Relaxed structures from a DFT study of an adlayer of atomic Cl on Si/Ti-terminated Ti5Si3(0001)

They can include metastable forms and reference structures, such as a clean host or a free molecule. Learned potentials proposed many of the starting structures, and made any amorphous part.

A slab (Cl18Si36Ti54, net moment 1.2 μB), relaxed in rev-vdW-DF2 with the first 48 atoms held:
108
Lattice="12.894 0 0 -6.447 11.1665 0 0 0 25" pbc="T T F"
Si 6.447 0.807 6
Si 2.525 1.458 6
Si 10.369 1.458 6
Ti 0 1.858 6
Ti 4.838 2.793 6
Ti 8.056 2.793 6
Si 0 4.529 6
Si 3.922 5.18 6
Si 8.972 5.18 6
Ti 6.447 5.58 6
Ti -1.609 6.515 6
Ti 1.609 6.515 6
Si 6.447 8.251 6
Si -2.525 8.902 6
Si 2.525 8.902 6
Ti 0 9.303 6
Ti -4.838 10.237 6
Ti 4.838 10.237 6
Ti 4.298 0 7.276
Ti 8.596 0 7.276
Ti -2.149 3.722 7.276
Ti 2.149 3.722 7.276
Ti -4.298 7.444 7.276
Ti 4.298 7.444 7.276
Ti 1.609 0.929 8.552
Ti 11.285 0.929 8.552
Ti 6.447 1.864 8.552
Si 3.922 2.264 8.552
Si 8.972 2.264 8.552
Si 0 2.915 8.552
Ti 4.838 4.651 8.552
Ti 8.056 4.651 8.552
Ti 0 5.586 8.552
Si -2.525 5.987 8.552
Si 2.525 5.987 8.552
Si 6.447 6.637 8.552
Ti -1.609 8.373 8.552
Ti 1.609 8.373 8.552
Ti 6.447 9.308 8.552
Si -3.922 9.709 8.552
Si 3.922 9.709 8.552
Si 0 10.36 8.552
Ti 4.298 0 9.829
Ti 8.596 0 9.829
Ti -2.149 3.722 9.829
Ti 2.149 3.722 9.829
Ti -4.298 7.444 9.829
Ti 4.298 7.444 9.829
Ti 4.88 2.778 10.94
Ti 6.479 5.552 10.945
Ti -4.842 10.239 10.918
Si 2.569 1.471 10.961
Si 10.316 1.488 11.016
Ti -0.005 1.861 10.971
Ti 8.012 2.818 11.006
Si 6.458 8.207 10.961
Ti 4.834 10.24 10.972
Si 6.414 0.706 11.055
Si 9.04 5.259 11.058
Ti -1.58 6.527 11.14
Ti 1.635 6.5 11.1
Ti 0.005 9.27 11.14
Si 0.018 4.485 11.22
Si 3.971 5.151 11.162
Si 2.573 8.908 11.22
Si -2.575 8.932 11.302
Ti 8.58 0.128 12.493
Ti 2.345 3.463 12.524
Ti 10.63 3.672 12.491
Ti 4.625 7.403 12.53
Ti 4.09 0.247 12.646
Ti 8.284 7.508 12.646
Cl -6.375 11.126 12.56
Si 6.34 2.057 13.078
Si 7.825 4.648 13.08
Si 2.823 5.815 13.321
Si -2.714 5.959 13.429
Si -0.072 10.535 13.429
Si -0.035 3.049 13.454
Ti 5.108 4.469 13.53
Si 3.787 9.674 13.458
Ti 11.051 1.066 13.551
Si 8.782 2.377 13.743
Ti 0.094 5.612 13.687
Ti 1.63 8.279 13.684
Ti -1.582 8.357 13.878
Si -4.065 9.798 13.982
Cl 3.431 2.09 14.247
Cl 6.364 7.174 14.246
Ti 1.32 1.06 14.72
Ti 6.2 9.512 14.714
Cl 1.787 6.415 15.32
Ti 7.284 1.057 15.526
Ti 9.175 4.342 15.524
Cl -1.303 6.403 15.539
Cl 0.25 9.095 15.537
Cl 0.691 3.547 15.619
Cl 3.728 8.798 15.615
Cl 12.008 0.522 15.684
Cl 4.692 4.748 15.721
Cl -2.925 9.136 15.784
Cl 7.34 3.21 16.526
Cl 5.345 0.784 16.56
Cl 8.434 6.149 16.567
Cl 2.046 0.838 16.826
Cl 6.756 8.996 16.82
Cl 8.854 0.281 16.858
Cl 10.629 3.364 16.856

A slab (Cl18Si36Ti54, net moment 1.1 μB), relaxed in rev-vdW-DF2 with the first 48 atoms held:
108
Lattice="12.894 0 0 -6.447 11.1665 0 0 0 25" pbc="T T F"
Si 6.447 0.807 6
Si 2.525 1.458 6
Si 10.369 1.458 6
Ti 0 1.858 6
Ti 4.838 2.793 6
Ti 8.056 2.793 6
Si 0 4.529 6
Si 3.922 5.18 6
Si 8.972 5.18 6
Ti 6.447 5.58 6
Ti -1.609 6.515 6
Ti 1.609 6.515 6
Si 6.447 8.251 6
Si -2.525 8.902 6
Si 2.525 8.902 6
Ti 0 9.303 6
Ti -4.838 10.237 6
Ti 4.838 10.237 6
Ti 4.298 0 7.276
Ti 8.596 0 7.276
Ti -2.149 3.722 7.276
Ti 2.149 3.722 7.276
Ti -4.298 7.444 7.276
Ti 4.298 7.444 7.276
Ti 1.609 0.929 8.552
Ti 11.285 0.929 8.552
Ti 6.447 1.864 8.552
Si 3.922 2.264 8.552
Si 8.972 2.264 8.552
Si 0 2.915 8.552
Ti 4.838 4.651 8.552
Ti 8.056 4.651 8.552
Ti 0 5.586 8.552
Si -2.525 5.987 8.552
Si 2.525 5.987 8.552
Si 6.447 6.637 8.552
Ti -1.609 8.373 8.552
Ti 1.609 8.373 8.552
Ti 6.447 9.308 8.552
Si -3.922 9.709 8.552
Si 3.922 9.709 8.552
Si 0 10.36 8.552
Ti 4.298 0 9.829
Ti 8.596 0 9.829
Ti -2.149 3.722 9.829
Ti 2.149 3.722 9.829
Ti -4.298 7.444 9.829
Ti 4.298 7.444 9.829
Ti 7.943 2.857 10.85
Ti -0.012 1.868 10.957
Ti 4.856 2.859 10.973
Ti 6.399 5.532 10.974
Ti -1.561 6.509 11.004
Ti 1.58 6.532 11.041
Si -2.499 8.887 11.001
Ti 0.03 9.264 11.004
Ti -4.836 10.236 11.028
Ti 4.823 10.243 10.957
Si 6.426 0.762 11.215
Si 2.573 1.482 11.161
Si 10.27 1.515 11.175
Si 0.004 4.501 11.153
Si 3.869 5.21 11.222
Si 9 5.22 11.215
Si 6.45 8.197 11.161
Si 2.551 8.912 11.153
Ti 2.118 3.664 12.544
Ti 4.333 7.5 12.544
Ti -4.184 7.726 12.491
Ti -2.336 10.927 12.49
Ti -2.111 3.732 12.642
Ti 2.159 11.128 12.64
Cl 12.828 0.038 12.657
Si 8.78 2.376 13.049
Si 4.141 2.093 13.219
Si 6.705 6.534 13.22
Si -2.572 6.053 13.341
Si -0.081 10.368 13.341
Si 2.591 5.949 13.357
Ti 0.027 5.533 13.729
Ti 1.669 8.377 13.729
Si -0.024 2.926 13.847
Ti -1.641 8.392 13.85
Si 3.901 9.725 13.844
Ti 1.833 0.996 13.857
Ti 6.494 1.719 13.884
Ti 8.206 4.683 13.887
Ti 6.502 9.081 13.857
Ti 4.783 4.683 13.968
Si -3.883 9.686 14.103
Ti 10.819 1.199 14.243
Cl 2.957 3.045 14.799
Cl 5.288 7.083 14.799
Cl 8.473 0.755 15.188
Cl 10.032 3.455 15.193
Cl 6.578 3.646 15.283
Cl -1.489 6.488 15.4
Cl 1.55 6.55 15.357
Cl 0.083 9.212 15.401
Cl 5.394 0.942 15.829
Cl 0.172 3.908 15.81
Cl 8.326 6.027 15.83
Cl 3.148 9.066 15.808
Cl -2.921 9.131 15.954
Cl 1.766 0.75 16.099
Cl 6.681 9.262 16.099
Cl 4.11 5.072 16.322
Cl 11.439 0.84 16.363

A slab (Cl18Si36Ti54, net moment 1.1 μB), relaxed in rev-vdW-DF2 with the first 48 atoms held:
108
Lattice="12.894 0 0 -6.447 11.1665 0 0 0 25" pbc="T T F"
Si 6.447 0.807 6
Si 2.525 1.458 6
Si 10.369 1.458 6
Ti 0 1.858 6
Ti 4.838 2.793 6
Ti 8.056 2.793 6
Si 0 4.529 6
Si 3.922 5.18 6
Si 8.972 5.18 6
Ti 6.447 5.58 6
Ti -1.609 6.515 6
Ti 1.609 6.515 6
Si 6.447 8.251 6
Si -2.525 8.902 6
Si 2.525 8.902 6
Ti 0 9.303 6
Ti -4.838 10.237 6
Ti 4.838 10.237 6
Ti 4.298 0 7.276
Ti 8.596 0 7.276
Ti -2.149 3.722 7.276
Ti 2.149 3.722 7.276
Ti -4.298 7.444 7.276
Ti 4.298 7.444 7.276
Ti 1.609 0.929 8.552
Ti 11.285 0.929 8.552
Ti 6.447 1.864 8.552
Si 3.922 2.264 8.552
Si 8.972 2.264 8.552
Si 0 2.915 8.552
Ti 4.838 4.651 8.552
Ti 8.056 4.651 8.552
Ti 0 5.586 8.552
Si -2.525 5.987 8.552
Si 2.525 5.987 8.552
Si 6.447 6.637 8.552
Ti -1.609 8.373 8.552
Ti 1.609 8.373 8.552
Ti 6.447 9.308 8.552
Si -3.922 9.709 8.552
Si 3.922 9.709 8.552
Si 0 10.36 8.552
Ti 4.298 0 9.829
Ti 8.596 0 9.829
Ti -2.149 3.722 9.829
Ti 2.149 3.722 9.829
Ti -4.298 7.444 9.829
Ti 4.298 7.444 9.829
Ti 4.951 2.922 10.838
Si 6.54 0.852 10.915
Ti 6.459 5.486 10.922
Ti -4.96 10.214 10.923
Si 0.02 4.458 10.975
Si 3.862 5.206 10.986
Ti -1.601 6.523 10.992
Ti 1.53 6.571 11.001
Ti 0.089 9.238 10.975
Ti 4.911 10.236 10.96
Ti 0 1.873 11.106
Si 10.341 1.446 11.191
Si 6.441 8.146 11.154
Si -2.555 8.94 11.152
Si 2.541 1.48 11.25
Ti 8.041 2.879 11.255
Si 9.012 5.253 11.253
Si 2.61 8.909 11.302
Ti -2.119 3.75 12.458
Ti 4.226 7.237 12.502
Ti -4.208 7.693 12.609
Ti 1.959 11.068 12.624
Ti 2.295 3.99 12.687
Si -0.815 10.835 12.696
Si 4.289 1.725 12.973
Si -0.041 5.713 12.991
Ti -3.385 10.588 13.098
Ti 5.185 4.464 13.156
Si 6.528 6.633 13.242
Si 4.061 9.666 13.284
Ti -1.24 8.176 13.404
Si 9.231 2.11 13.491
Ti 6.569 9.29 13.517
Si -0.004 3.159 13.614
Si -2.559 6.016 13.579
Ti 11.55 0.854 13.659
Ti 8.06 4.63 13.867
Ti 2.046 8.425 14.096
Cl 3.268 5.795 14.251
Ti 6.563 1.69 14.377
Cl 1.16 0.066 14.559
Cl 1.346 10.693 14.934
Cl 2.874 2.799 15.005
Cl -2.137 9.76 14.97
Cl 5.932 3.954 15.274
Cl 0.114 7.723 15.394
Si 8.174 7.986 15.386
Ti -0.746 5.332 15.481
Cl 8.578 2.714 15.598
Cl 11.047 0.404 15.809
Cl 6.08 8.526 15.827
Ti 0.792 2.765 16.085
Cl 8.069 5.936 16.082
Cl 3.055 8.363 16.149
Cl 5.545 1.133 16.343
Cl -1.384 3.347 16.718
Cl 1.328 4.966 16.712
Cl -1.853 6.323 17.189
Cl -4.022 8.853 17.151
Cl 1.226 1.393 17.768

A slab (Cl20Si36Ti54, net moment 0.8 μB), relaxed in rev-vdW-DF2 with the first 48 atoms held:
110
Lattice="12.894 0 0 -6.447 11.1665 0 0 0 25" pbc="T T F"
Si 6.447 0.807 6
Si 2.525 1.458 6
Si 10.369 1.458 6
Ti 0 1.858 6
Ti 4.838 2.793 6
Ti 8.056 2.793 6
Si 0 4.529 6
Si 3.922 5.18 6
Si 8.972 5.18 6
Ti 6.447 5.58 6
Ti -1.609 6.515 6
Ti 1.609 6.515 6
Si 6.447 8.251 6
Si -2.525 8.902 6
Si 2.525 8.902 6
Ti 0 9.303 6
Ti -4.838 10.237 6
Ti 4.838 10.237 6
Ti 4.298 0 7.276
Ti 8.596 0 7.276
Ti -2.149 3.722 7.276
Ti 2.149 3.722 7.276
Ti -4.298 7.444 7.276
Ti 4.298 7.444 7.276
Ti 1.609 0.929 8.552
Ti 11.285 0.929 8.552
Ti 6.447 1.864 8.552
Si 3.922 2.264 8.552
Si 8.972 2.264 8.552
Si 0 2.915 8.552
Ti 4.838 4.651 8.552
Ti 8.056 4.651 8.552
Ti 0 5.586 8.552
Si -2.525 5.987 8.552
Si 2.525 5.987 8.552
Si 6.447 6.637 8.552
Ti -1.609 8.373 8.552
Ti 1.609 8.373 8.552
Ti 6.447 9.308 8.552
Si -3.922 9.709 8.552
Si 3.922 9.709 8.552
Si 0 10.36 8.552
Ti 4.298 0 9.829
Ti 8.596 0 9.829
Ti -2.149 3.722 9.829
Ti 2.149 3.722 9.829
Ti -4.298 7.444 9.829
Ti 4.298 7.444 9.829
Ti 8.002 2.854 10.938
Ti 6.427 5.486 10.941
Ti -1.59 6.584 10.931
Si 6.439 0.736 11.017
Ti -0.067 1.811 11.021
Ti 4.784 2.767 10.979
Si 9.014 5.199 11.008
Ti 1.635 6.535 11.002
Ti 0.014 9.301 10.993
Ti -4.836 10.159 11.035
Ti 4.901 10.268 11.018
Si 10.256 1.545 11.116
Si -0.018 4.464 11.099
Si -2.561 8.972 11.072
Si 2.499 1.414 11.18
Si 3.87 5.122 11.224
Si 6.451 8.167 11.226
Si 2.568 8.966 11.243
Ti 2.043 3.546 12.539
Ti -3.969 7.232 12.548
Ti 4.395 0.098 12.592
Ti 8.43 0.08 12.616
Ti 4.266 7.338 12.596
Ti -2.249 4.164 12.699
Si 6.361 2.191 12.942
Si -0.185 6.097 13.019
Si -1.346 8.433 13.129
Si 11.273 0.711 13.215
Si 6.624 6.64 13.175
Ti 1.106 0.657 13.316
Si -3.871 9.6 13.398
Si 3.913 9.644 13.408
Si 8.693 2.542 13.452
Ti 5.097 4.414 13.517
Si 2.183 5.893 13.466
Ti 1.358 8.361 13.604
Ti 6.513 9.092 13.826
Cl -3.312 5.766 14.344
Cl 1.588 2.529 14.601
Cl 1.121 10.539 14.709
Cl 4.241 6.261 14.823
Cl 4.586 0.35 15.041
Cl -1.365 3.457 15.068
Cl 4.406 3.263 15.467
Ti 0.671 5.971 15.527
Cl -5.907 10.931 15.541
Ti 6.72 2.403 15.593
Cl 7.003 4.715 15.719
Ti -1.877 9.218 15.715
Ti 9.2 3.843 15.769
Cl 6.583 7.903 15.796
Ti 11.284 0.783 15.984
Cl 1.787 7.888 16.02
Cl -1.303 6.866 16.36
Cl 9.046 1.581 16.572
Cl -3.669 9.034 16.94
Cl 4.155 10.036 16.872
Cl 1.541 4.633 17.043
Cl -0.522 9.808 17.375
Cl -0.669 1.787 17.72
Cl 6.194 1.971 17.738
Cl 9.544 4.596 17.83
